Relaxed structures: Fd-3m C(111) on R-3m Bi2Te2S(0001)

3 cells of C(111) on 1 of Bi2Te2S(0001), with [11-2] along [1-210]; the film is strained by −2.3% and −2.3% in the plane and +0.3% along its normal. The learned potential PET-MAD placed the film on the substrate, for up to three pairs of terminations. DFT then relaxed up to 6 Å on each side of the interface, with the rest of the substrate held and the rest of the film rigid, and the same atoms of each slab alone.

The interface (Bi6C42H3S3Te6), relaxed in r2SCAN+rVV10:
60
Lattice="4.2592 0 0 -2.1296 3.6886 0 0 0 57.6" pbc="T T F"
Te 0.006 0.003 7.018
Bi 2.135 1.235 8.79
S 0.005 2.462 10.532
Bi 0 0 12.257
Te 2.13 1.23 14.034
Te 0 2.459 17.213
Bi 0 0 18.99
S 2.13 1.23 20.72
Bi 0 2.459 22.45
Te 0 0 24.227
Te 2.13 1.23 27.407
Bi 0 2.459 29.184
S -2.064 3.681 30.898
Bi 1.495 1.668 32.74
Te -0.691 2.933 34.625
C 0.447 2.385 36.746
C -1.641 3.591 36.7
C 2.588 1.132 36.753
C -0.248 1.137 37.124
C 1.882 2.369 37.128
C -0.243 3.608 37.212
C -0.248 1.139 38.752
C 1.877 2.37 38.753
C -0.249 3.6 38.771
C 1.169 1.144 39.262
C -0.96 2.369 39.259
C 1.172 3.6 39.263
C 1.173 1.139 40.811
C -0.956 2.369 40.811
C 1.173 3.598 40.811
C 2.593 1.139 41.328
C 0.463 2.369 41.328
C -1.666 3.598 41.328
C 2.593 1.139 42.872
C 0.463 2.369 42.872
C -1.666 3.598 42.872
C -0.246 1.139 43.388
C 1.883 2.369 43.388
C -0.246 3.598 43.388
C -0.247 1.139 44.932
C 1.883 2.369 44.932
C -0.247 3.598 44.932
C 1.173 1.139 45.449
C -0.956 2.369 45.449
C 1.173 3.598 45.449
C 1.174 1.139 46.988
C -0.956 2.368 46.988
C 1.174 3.598 46.988
C 2.593 1.139 47.504
C 0.464 2.368 47.504
C -1.666 3.598 47.504
C 2.594 1.139 49.047
C 0.464 2.368 49.047
C -1.665 3.598 49.047
C -0.246 1.139 49.535
C 1.884 2.368 49.535
C -0.246 3.598 49.535
H -0.244 1.139 50.636
H 1.885 2.369 50.636
H -0.244 3.599 50.636

The strained slab of Fd-3m C(111) alone (C42H3), relaxed in r2SCAN+rVV10:
45
Lattice="4.2592 0 0 -2.1296 3.6886 0 0 0 28" pbc="T T F"
C 1.26 2.084 6.963
C 1.981 0.922 7.126
C -0.128 2.122 7.07
C -0.801 3.36 7.534
C 3.413 0.951 7.603
C 1.923 3.236 7.633
C 1.542 0.035 9.2
C -0.651 1.291 9.195
C 1.583 2.636 9.183
C 0.825 1.321 9.604
C 2.946 0.085 9.742
C -1.305 2.538 9.735
C 2.951 0.087 11.255
C 0.821 1.316 11.255
C -1.308 2.546 11.255
C 0.111 0.087 11.772
C 2.241 1.316 11.772
C 0.111 2.546 11.772
C 0.111 0.087 13.316
C 2.241 1.316 13.316
C 0.111 2.546 13.316
C 1.531 0.087 13.832
C -0.598 1.316 13.832
C 1.531 2.546 13.832
C 1.531 0.087 15.377
C -0.599 1.316 15.377
C 1.531 2.546 15.377
C 2.951 0.087 15.893
C 0.821 1.316 15.893
C -1.308 2.546 15.893
C 2.951 0.086 17.432
C 0.822 1.316 17.432
C -1.308 2.545 17.432
C 0.112 0.086 17.948
C 2.241 1.316 17.948
C 0.112 2.545 17.948
C 0.112 0.086 19.491
C 2.242 1.316 19.491
C 0.112 2.545 19.491
C 1.532 0.086 19.979
C -0.598 1.316 19.979
C 1.532 2.545 19.979
H 1.533 0.087 21.08
H -0.596 1.316 21.08
H 1.533 2.546 21.08
